Relaxed crystal structures

Ba3ScBi3 (Cmce), relaxed in r2SCAN+rVV10:
{"group": "Cmce", "cell": {"a": 21.767, "b": 7.486, "c": 14.501}, "sites": [["Ba", "8f", 0, 0.1762, 0.1555], ["Ba", "16g", 0.177, 0.1859, 0.8675], ["Sc", "8d", 0.4152, 0, 0], ["Bi", "8f", 0, 0.2228, 0.3974], ["Bi", "16g", 0.1603, 0.2052, 0.6221]]}
